Relaxed crystal structures

Ni6Zn3In (P21/m), relaxed in r2SCAN+rVV10:
{"group": "P2_1/m", "cell": {"a": 7.616, "b": 3.796, "c": 8.259, "beta": 96.24}, "sites": [["Ni", "2e", 0.0423, 0.25, 0.3975], ["Ni", "2e", 0.2337, 0.25, 0.992], ["Ni", "2e", 0.338, 0.25, 0.3029], ["Ni", "2e", 0.4472, 0.25, 0.5845], ["Ni", "2e", 0.6575, 0.25, 0.218], ["Ni", "2e", 0.8709, 0.25, 0.8013], ["Zn", "2e", 0.1543, 0.25, 0.6892], ["Zn", "2e", 0.7515, 0.25, 0.5157], ["Zn", "2e", 0.948, 0.25, 0.1038], ["In", "2e", 0.5608, 0.25, 0.8847]]}

Ni6Zn3In (P21/m), relaxed in PBEsol:
{"group": "P2_1/m", "cell": {"a": 7.65, "b": 3.79, "c": 8.25, "beta": 95.78}, "sites": [["Ni", "2e", 0.0425, 0.25, 0.3976], ["Ni", "2e", 0.2343, 0.25, 0.9923], ["Ni", "2e", 0.3381, 0.25, 0.3032], ["Ni", "2e", 0.4475, 0.25, 0.5849], ["Ni", "2e", 0.6567, 0.25, 0.2176], ["Ni", "2e", 0.8706, 0.25, 0.8009], ["Zn", "2e", 0.1545, 0.25, 0.6895], ["Zn", "2e", 0.7512, 0.25, 0.5154], ["Zn", "2e", 0.9479, 0.25, 0.1037], ["In", "2e", 0.5611, 0.25, 0.8846]]}

TiZn2In (P4/mmm), relaxed in r2SCAN+rVV10:
{"group": "P4/mmm", "cell": {"a": 4.028, "c": 4.01}, "sites": [["Ti", "1a", 0, 0, 0], ["Zn", "2e", 0, 0.5, 0.5], ["In", "1c", 0.5, 0.5, 0]]}

MgZn2In (P4/mmm), no spin, relaxed in r2SCAN+rVV10:
{"group": "P4/mmm", "cell": {"a": 4.208, "c": 4.083}, "sites": [["Mg", "1a", 0, 0, 0], ["Zn", "2e", 0, 0.5, 0.5], ["In", "1c", 0.5, 0.5, 0]]}

SrMg3In2 (C2/m), relaxed in r2SCAN+rVV10:
{"group": "C2/m", "cell": {"a": 17.059, "b": 4.726, "c": 8.962, "beta": 115.6}, "sites": [["Sr", "4i", 0.1483, 0, 0.0634], ["Mg", "4i", 0.0409, 0, 0.3716], ["Mg", "4i", 0.3139, 0, 0.5381], ["Mg", "4i", 0.406, 0, 0.3174], ["In", "4i", 0.1956, 0, 0.7029], ["In", "4i", 0.4767, 0, 0.8322]]}

SrMg3In2 (P6/mmm), relaxed in r2SCAN+rVV10:
{"group": "P6/mmm", "cell": {"a": 6.268, "c": 4.751}, "sites": [["Sr", "1a", 0, 0, 0], ["In", "2c", "1/3", "2/3", 0], ["Mg", "3g", 0.5, 0, 0.5]]}

LiZr3In4 (P4/mmm), relaxed in r2SCAN+rVV10:
{"group": "P4/mmm", "cell": {"a": 3.201, "c": 16.131}, "sites": [["Li", "1a", 0, 0, 0], ["Zr", "1b", 0, 0, 0.5], ["Zr", "2g", 0, 0, 0.234], ["In", "2h", 0.5, 0.5, 0.1029], ["In", "2h", 0.5, 0.5, 0.3671]]}

Y2Ni2In (Cmmm), relaxed in r2SCAN+rVV10:
{"group": "Cmmm", "cell": {"a": 3.853, "b": 14.164, "c": 3.678}, "sites": [["Y", "4i", 0, 0.1371, 0], ["Ni", "4j", 0, 0.2997, 0.5], ["In", "2c", 0.5, 0, 0.5]]}

SrMg5 (P6/mmm), no spin, relaxed in r2SCAN+rVV10:
{"group": "P6/mmm", "cell": {"a": 6.193, "c": 5.004}, "sites": [["Sr", "1a", 0, 0, 0], ["Mg", "2c", "1/3", "2/3", 0], ["Mg", "3g", 0.5, 0, 0.5]]}

Mg (P63/mmc), no spin, relaxed in r2SCAN+rVV10:
{"group": "P6_3/mmc", "cell": {"a": 3.175, "c": 5.148}, "sites": [["Mg", "2c", "1/3", "2/3", 0.25]]}
